Relaxed structures: R-3m Pt2Te3(0001) on C2 Ni5Ge3(100)

6 cells of Pt2Te3(0001) on 2 of Ni5Ge3(100), with [10-10] along [010]; the film is strained by +4.4% and −4.2% in the plane and +0.5% along its normal. The learned potential PET-MAD placed the film on the substrate, for up to three pairs of terminations. DFT then relaxed up to 6 Å on each side of the interface, with the rest of the substrate held and the rest of the film rigid, and the same atoms of each slab alone.

The interface (36 Ge, 60 Ni, 24 Pt and 36 Te atoms), relaxed in r2SCAN+rVV10:
156
Lattice="0 6.6585 0 -12.5715 0 0 0 0 43.2" pbc="T T F"
Ge -11.424 0.961 6.931
Ge -5.139 0.961 6.931
Ge -8.288 2.202 6.934
Ge -2.002 2.202 6.934
Ni -7.254 0.028 7.526
Ni -0.968 0.028 7.526
Ni -10.398 3.138 7.53
Ni -4.112 3.138 7.53
Ge -12.313 4.656 7.896
Ge -6.027 4.656 7.896
Ge -9.167 5.165 7.869
Ge -2.881 5.165 7.869
Ni -9.515 0.771 8.311
Ni -3.229 0.771 8.311
Ni -6.372 2.388 8.299
Ni -0.087 2.388 8.299
Ni -11.741 0.057 9.246
Ni -5.455 0.057 9.246
Ni -8.591 3.115 9.241
Ni -2.306 3.115 9.241
Ni -10.624 4.481 9.688
Ni -4.338 4.481 9.688
Ni -7.518 5.367 9.687
Ni -1.232 5.367 9.687
Ge -7.585 1.081 9.897
Ge -1.3 1.081 9.897
Ge -10.729 2.102 9.899
Ge -4.444 2.102 9.899
Ni -9.687 0.001 10.68
Ni -3.401 0.001 10.68
Ni -6.53 3.201 10.66
Ni -0.244 3.201 10.66
Ge -8.639 4.224 11.369
Ge -2.353 4.224 11.369
Ge -11.781 5.597 11.368
Ge -5.495 5.597 11.368
Ni -10.738 3.218 12.024
Ni -4.453 3.218 12.024
Ni -7.588 6.639 12.011
Ni -1.302 6.639 12.011
Ge -9.691 1.149 12.737
Ge -3.405 1.149 12.737
Ge -6.548 2.035 12.716
Ge -0.262 2.035 12.716
Ni -6.675 4.349 12.925
Ni -0.389 4.349 12.925
Ni -9.782 5.491 12.926
Ni -3.497 5.491 12.926
Ni -8.848 3.25 13.646
Ni -2.563 3.25 13.646
Ni -11.973 6.579 13.621
Ni -5.687 6.579 13.621
Ni -7.86 1.02 14.342
Ni -1.575 1.02 14.342
Ni -11.039 2.162 14.341
Ni -4.753 2.162 14.341
Ge -11.143 4.472 14.539
Ge -4.838 4.474 14.515
Ge -7.992 5.377 14.54
Ge -1.697 5.368 14.533
Ni -6.923 3.402 15.236
Ni -10.063 6.473 15.222
Ni -3.762 6.552 15.189
Ni -0.661 3.377 15.281
Ge -12.186 0.804 15.897
Ge -5.871 0.807 15.919
Ge -2.74 2.281 15.916
Ge -9.031 2.386 15.905
Ni -4.845 3.284 16.59
Ni -7.992 6.483 16.633
Ni -1.7 6.474 16.617
Ni -11.141 3.412 16.652
Ge -3.75 5.27 17.181
Ni -10.271 1.046 17.305
Ni -7.075 2.173 17.331
Ni -3.915 0.912 17.446
Ni -0.727 2.166 17.413
Ge -10.006 5.381 17.443
Ge -6.845 4.487 17.475
Ge -0.692 4.48 17.555
Ni -2.904 3.148 18.177
Ni -6.1 0.018 18.254
Ni -9.258 3.149 18.254
Ni -12.441 6.64 18.259
Ge -5.087 2.284 18.867
Ge -8.251 1.034 18.986
Ge -2.019 1.021 18.954
Ge -11.436 2.135 19.026
Ni -11.397 4.484 19.046
Ni -4.959 4.609 19.013
Ni -2.311 5.39 19.047
Ni -8.258 5.347 19.079
Ni -10.34 0.101 19.575
Ni -7.163 3.066 19.654
Ni -0.894 3.167 19.782
Ni -4.228 0.332 19.957
Te -3.67 4.787 21.236
Te -6.015 1.442 21.45
Te -11.943 4.758 21.442
Te -7.942 4.676 21.476
Te -1.469 1.41 21.621
Te -9.987 1.28 21.717
Pt -3.661 0.381 22.777
Pt -1.559 3.715 22.848
Pt -9.981 3.653 22.935
Pt -5.782 3.687 22.883
Pt -12.047 0.338 23.048
Pt -7.886 0.297 23.016
Te -3.679 2.67 24.195
Te -5.692 5.961 24.211
Te -7.861 2.64 24.331
Te -12.077 2.676 24.344
Te -1.627 5.934 24.287
Te -9.962 5.888 24.386
Te -9.999 1.578 26.937
Te -5.809 1.578 26.937
Te -1.618 1.578 26.937
Te -12.095 4.907 26.937
Te -7.904 4.907 26.937
Te -3.714 4.907 26.937
Pt -12.094 0.544 28.135
Pt -7.904 0.544 28.135
Pt -3.713 0.544 28.135
Pt -9.999 3.873 28.135
Pt -5.809 3.873 28.135
Pt -1.618 3.873 28.135
Pt -12.095 2.808 29.604
Pt -7.904 2.808 29.604
Pt -3.714 2.808 29.604
Pt -9.999 6.138 29.604
Pt -5.809 6.138 29.604
Pt -1.618 6.138 29.604
Te -9.999 1.772 30.803
Te -5.809 1.772 30.803
Te -1.618 1.772 30.803
Te -12.094 5.101 30.803
Te -7.904 5.101 30.803
Te -3.713 5.101 30.803
Te -12.114 0.77 33.508
Te -7.923 0.77 33.508
Te -3.733 0.77 33.508
Te -10.018 4.099 33.508
Te -5.828 4.099 33.508
Te -1.637 4.099 33.508
Pt -12.112 3.054 34.886
Pt -7.921 3.054 34.886
Pt -3.731 3.054 34.886
Pt -10.017 6.383 34.886
Pt -5.826 6.383 34.886
Pt -1.636 6.383 34.886
Te -10.016 2.009 36.283
Te -5.825 2.009 36.283
Te -1.635 2.009 36.283
Te -12.111 5.338 36.283
Te -7.921 5.338 36.283
Te -3.73 5.338 36.283

The strained slab of R-3m Pt2Te3(0001) alone (24 Pt and 36 Te atoms), relaxed in r2SCAN+rVV10:
60
Lattice="0 6.6585 0 -12.5715 0 0 0 0 28" pbc="T T F"
Te -9.965 1.379 6.63
Te -5.774 1.379 6.63
Te -1.584 1.379 6.63
Te -12.06 4.709 6.63
Te -7.87 4.709 6.63
Te -3.679 4.709 6.63
Pt -12.06 0.333 8.011
Pt -7.87 0.333 8.011
Pt -3.68 0.333 8.011
Pt -9.965 3.662 8.011
Pt -5.775 3.661 8.011
Pt -1.584 3.662 8.011
Te -12.061 2.606 9.38
Te -7.87 2.606 9.38
Te -3.679 2.606 9.38
Te -9.965 5.935 9.38
Te -5.775 5.935 9.38
Te -1.584 5.935 9.38
Te -9.952 1.611 12.066
Te -5.762 1.611 12.066
Te -1.571 1.611 12.066
Te -12.048 4.941 12.066
Te -7.857 4.941 12.066
Te -3.667 4.941 12.066
Pt -12.047 0.577 13.263
Pt -7.857 0.577 13.263
Pt -3.666 0.577 13.263
Pt -9.952 3.906 13.263
Pt -5.762 3.906 13.263
Pt -1.571 3.906 13.263
Pt -12.048 2.842 14.732
Pt -7.857 2.842 14.732
Pt -3.667 2.842 14.732
Pt -9.952 6.171 14.732
Pt -5.762 6.171 14.732
Pt -1.571 6.171 14.732
Te -9.952 1.805 15.931
Te -5.762 1.805 15.931
Te -1.571 1.805 15.931
Te -12.047 5.135 15.931
Te -7.857 5.135 15.931
Te -3.666 5.135 15.931
Te -12.067 0.804 18.636
Te -7.876 0.804 18.636
Te -3.686 0.804 18.636
Te -9.971 4.133 18.636
Te -5.781 4.133 18.636
Te -1.59 4.133 18.636
Pt -12.065 3.087 20.014
Pt -7.874 3.087 20.014
Pt -3.684 3.087 20.014
Pt -9.97 6.417 20.014
Pt -5.779 6.417 20.014
Pt -1.589 6.417 20.014
Te -9.969 2.042 21.411
Te -5.778 2.042 21.411
Te -1.588 2.042 21.411
Te -12.064 5.371 21.411
Te -7.874 5.371 21.411
Te -3.683 5.371 21.411

The interface (36 Ge, 60 Ni, 24 Pt and 36 Te atoms), relaxed in r2SCAN+rVV10:
156
Lattice="0 6.6585 0 -12.5715 0 0 0 0 43.2" pbc="T T F"
Ge -8.202 2.211 6.584
Ge -1.916 2.211 6.584
Ni -10.287 3.291 7.177
Ni -4.002 3.291 7.177
Ni -7.365 0.034 7.271
Ni -1.08 0.034 7.271
Ge -12.327 4.653 7.49
Ge -6.042 4.653 7.49
Ge -9.29 5.344 7.671
Ge -3.004 5.344 7.671
Ni -9.56 0.967 7.95
Ni -3.274 0.967 7.95
Ni -12.502 2.315 7.857
Ni -6.216 2.315 7.857
Ni -11.686 0.01 8.75
Ni -5.4 0.01 8.75
Ni -8.522 3.177 8.821
Ni -2.236 3.177 8.821
Ni -10.676 4.422 9.373
Ni -4.391 4.422 9.373
Ni -7.424 5.348 9.362
Ni -1.138 5.348 9.362
Ge -7.563 1.08 9.469
Ge -1.278 1.08 9.469
Ge -10.741 2.082 9.537
Ge -4.455 2.082 9.537
Ni -6.532 3.144 10.271
Ni -0.246 3.144 10.271
Ni -9.671 6.62 10.262
Ni -3.385 6.62 10.262
Ge -8.637 4.213 10.981
Ge -2.351 4.213 10.981
Ge -11.784 5.643 10.975
Ge -5.498 5.643 10.975
Ni -10.733 3.21 11.631
Ni -4.447 3.21 11.631
Ni -7.59 6.644 11.61
Ni -1.305 6.644 11.61
Ge -9.691 1.149 12.345
Ge -3.405 1.149 12.345
Ge -6.548 2.035 12.323
Ge -0.262 2.035 12.323
Ni -6.675 4.349 12.533
Ni -0.389 4.349 12.533
Ni -9.782 5.491 12.534
Ni -3.497 5.491 12.534
Ni -11.973 6.579 13.229
Ni -5.687 6.579 13.229
Ni -8.848 3.25 13.254
Ni -2.563 3.25 13.254
Ni -11.039 2.162 13.949
Ni -4.753 2.162 13.949
Ni -7.86 1.02 13.951
Ni -1.575 1.02 13.951
Ge -11.13 4.478 14.138
Ge -4.845 4.478 14.138
Ge -7.987 5.364 14.16
Ge -1.702 5.364 14.16
Ni -6.934 3.296 14.825
Ni -0.686 3.31 14.921
Ni -10.093 6.517 14.858
Ni -3.807 6.557 14.867
Ge -5.879 0.906 15.537
Ge -9.039 2.279 15.502
Ge -2.752 2.261 15.544
Ge -12.174 0.914 15.568
Ni -11.167 3.285 16.209
Ni -4.847 3.276 16.216
Ni -7.998 6.588 16.191
Ni -1.669 6.55 16.17
Ge -6.91 4.497 16.843
Ge -10.102 5.37 16.998
Ge -3.896 5.417 16.956
Ni -10.172 1.046 17.105
Ni -7.045 2.183 17.106
Ge -0.732 4.429 17.058
Ni -3.814 1.061 17.23
Ni -0.826 2.049 17.256
Ni -9.189 3.256 17.683
Ni -2.896 3.393 17.718
Ni -12.236 6.44 17.728
Ni -6.031 6.611 17.723
Ni -8.14 5.471 18.444
Ni -11.456 4.135 18.54
Ni -2.018 5.835 18.453
Ni -5.283 4.377 18.591
Ge -8.295 1.079 18.77
Ge -11.609 1.829 18.848
Ge -5.289 2.072 18.835
Ge -2.286 1.394 19.122
Ni -7.427 3.15 19.404
Ni -1.071 3.394 19.45
Ni -10.266 6.585 19.364
Ni -4.283 0.031 19.52
Ge -9.541 4.278 19.817
Ge -3.266 4.483 19.788
Te -12.222 3.299 21.687
Te -7.707 3.2 21.843
Te -9.934 6.599 21.823
Te -5.504 6.601 21.782
Te -1.474 6.591 21.945
Te -3.567 3.191 22.083
Pt -7.761 5.528 23.135
Pt -9.859 2.207 23.169
Pt -11.974 5.532 23.236
Pt -5.671 2.16 23.325
Pt -3.558 5.525 23.348
Pt -1.47 2.192 23.368
Te -7.773 1.097 24.593
Te -11.9 1.171 24.599
Te -9.866 4.471 24.559
Te -5.723 4.492 24.634
Te -1.437 4.492 24.709
Te -3.569 1.124 24.761
Te -9.883 0.126 27.289
Te -5.692 0.126 27.289
Te -1.502 0.126 27.289
Te -11.978 3.455 27.289
Te -7.787 3.455 27.289
Te -3.597 3.455 27.289
Pt -9.882 2.421 28.487
Pt -5.692 2.421 28.487
Pt -1.501 2.421 28.487
Pt -11.978 5.75 28.487
Pt -7.787 5.75 28.487
Pt -3.597 5.75 28.487
Pt -11.978 1.356 29.956
Pt -7.787 1.356 29.956
Pt -3.597 1.356 29.956
Pt -9.883 4.686 29.956
Pt -5.692 4.686 29.956
Pt -1.502 4.686 29.956
Te -9.882 0.32 31.155
Te -5.692 0.32 31.155
Te -1.501 0.32 31.155
Te -11.978 3.649 31.155
Te -7.787 3.649 31.155
Te -3.597 3.649 31.155
Te -9.902 2.647 33.86
Te -5.711 2.647 33.86
Te -1.521 2.647 33.86
Te -11.997 5.977 33.86
Te -7.806 5.977 33.86
Te -3.616 5.977 33.86
Pt -11.995 1.602 35.238
Pt -7.805 1.602 35.238
Pt -3.614 1.602 35.238
Pt -9.9 4.931 35.238
Pt -5.709 4.931 35.238
Pt -1.519 4.931 35.238
Te -9.899 0.557 36.635
Te -5.709 0.557 36.635
Te -1.518 0.557 36.635
Te -11.994 3.886 36.635
Te -7.804 3.886 36.635
Te -3.613 3.886 36.635

The interface (36 Ge, 60 Ni, 24 Pt and 36 Te atoms), relaxed in r2SCAN+rVV10:
156
Lattice="0 6.6585 0 -12.5715 0 0 0 0 43.2" pbc="T T F"
Ni -10.56 3.341 6.834
Ni -4.274 3.341 6.834
Ni -7.415 6.502 6.831
Ni -1.129 6.502 6.831
Ge -6.35 4.395 7.142
Ge -0.064 4.395 7.142
Ge -9.494 5.45 7.139
Ge -3.208 5.45 7.139
Ni -9.442 1.161 7.292
Ni -3.156 1.161 7.292
Ni -6.299 2.021 7.289
Ni -0.013 2.021 7.289
Ni -8.415 3.347 8.002
Ni -2.13 3.347 8.002
Ni -11.563 6.489 8.011
Ni -5.278 6.489 8.011
Ge -7.686 1.149 8.891
Ge -1.401 1.149 8.891
Ge -10.831 2.035 8.892
Ge -4.545 2.035 8.892
Ni -10.552 4.397 8.988
Ni -4.266 4.397 8.988
Ni -7.434 5.443 8.987
Ni -1.148 5.443 8.987
Ni -9.706 0.04 9.682
Ni -3.42 0.04 9.682
Ni -6.553 3.157 9.669
Ni -0.267 3.157 9.669
Ge -8.653 4.109 10.403
Ge -2.367 4.109 10.403
Ge -11.8 5.706 10.397
Ge -5.514 5.706 10.397
Ni -7.619 0.05 11.072
Ni -1.333 0.05 11.072
Ni -10.765 3.142 11.08
Ni -4.48 3.142 11.08
Ge -6.548 2.035 11.747
Ge -0.262 2.035 11.747
Ge -9.691 1.149 11.769
Ge -3.405 1.149 11.769
Ni -6.675 4.349 11.956
Ni -0.389 4.349 11.956
Ni -9.782 5.491 11.958
Ni -3.497 5.491 11.958
Ni -8.848 3.25 12.678
Ni -2.563 3.25 12.678
Ni -11.973 6.579 12.653
Ni -5.687 6.579 12.653
Ni -7.86 1.02 13.374
Ni -1.575 1.02 13.374
Ni -11.039 2.162 13.373
Ni -4.753 2.162 13.373
Ge -11.13 4.478 13.562
Ge -4.845 4.478 13.562
Ge -7.987 5.364 13.584
Ge -1.702 5.364 13.584
Ni -6.965 3.294 14.3
Ni -0.688 3.295 14.314
Ni -10.11 6.575 14.293
Ni -3.806 6.57 14.274
Ge -5.899 0.921 14.965
Ge -12.197 0.951 14.96
Ge -9.05 2.238 14.968
Ge -2.762 2.249 14.967
Ni -11.143 3.231 15.626
Ni -4.866 3.251 15.634
Ni -7.98 6.531 15.606
Ni -1.708 6.588 15.625
Ge -10.131 5.376 16.32
Ge -3.858 5.396 16.3
Ge -6.984 4.43 16.387
Ge -0.718 4.457 16.367
Ni -7.083 2.053 16.639
Ni -10.057 1.032 16.712
Ni -3.878 1.083 16.668
Ni -0.726 2.109 16.697
Ni -9.127 3.376 17.102
Ni -2.808 3.383 17.114
Ni -12.209 6.474 17.069
Ni -5.945 6.488 17.114
Ni -11.413 4.17 17.922
Ni -5.056 4.2 17.918
Ni -2.059 5.702 17.902
Ni -8.256 5.767 17.937
Ge -11.586 1.924 18.347
Ge -2.235 1.31 18.392
Ge -5.38 1.932 18.391
Ge -8.502 1.343 18.526
Ni -7.301 3.411 18.797
Ni -1.057 3.272 19.024
Ni -4.186 6.627 19.035
Ni -10.551 6.589 19.064
Ge -0.172 5.563 19.221
Ge -9.521 4.365 19.258
Ge -6.344 5.578 19.303
Ge -3.239 4.258 19.407
Te -0.843 3.103 21.523
Te -11.153 6.518 21.545
Te -3.111 6.509 21.46
Te -9.143 3.139 21.642
Te -4.959 3.176 21.636
Te -7.067 6.493 21.765
Pt -0.799 5.432 22.836
Pt -11.297 2.122 22.945
Pt -2.913 2.113 22.966
Pt -9.153 5.405 23.05
Pt -7.023 2.136 23.102
Pt -4.991 5.444 23.066
Te -0.819 1.019 24.281
Te -11.304 4.386 24.335
Te -2.838 4.425 24.32
Te -9.218 1.062 24.404
Te -4.927 1.082 24.431
Te -7.047 4.383 24.494
Te -11.289 0.029 27.018
Te -7.098 0.029 27.018
Te -2.908 0.029 27.018
Te -9.194 3.358 27.018
Te -5.003 3.358 27.018
Te -0.813 3.358 27.018
Pt -11.289 2.324 28.215
Pt -7.098 2.324 28.215
Pt -2.908 2.324 28.215
Pt -9.193 5.653 28.215
Pt -5.003 5.653 28.215
Pt -0.812 5.653 28.215
Pt -9.194 1.259 29.685
Pt -5.003 1.259 29.685
Pt -0.813 1.259 29.685
Pt -11.289 4.588 29.685
Pt -7.098 4.588 29.685
Pt -2.908 4.588 29.685
Te -11.289 0.223 30.884
Te -7.098 0.223 30.884
Te -2.908 0.223 30.884
Te -9.193 3.552 30.884
Te -5.003 3.552 30.884
Te -0.812 3.552 30.884
Te -11.308 2.55 33.588
Te -7.117 2.55 33.588
Te -2.927 2.55 33.588
Te -9.213 5.88 33.588
Te -5.022 5.88 33.588
Te -0.832 5.88 33.588
Pt -9.211 1.505 34.967
Pt -5.02 1.505 34.967
Pt -0.83 1.505 34.967
Pt -11.306 4.834 34.967
Pt -7.116 4.834 34.967
Pt -2.925 4.834 34.967
Te -11.305 0.46 36.363
Te -7.115 0.46 36.363
Te -2.924 0.46 36.363
Te -9.21 3.789 36.363
Te -5.02 3.789 36.363
Te -0.829 3.789 36.363
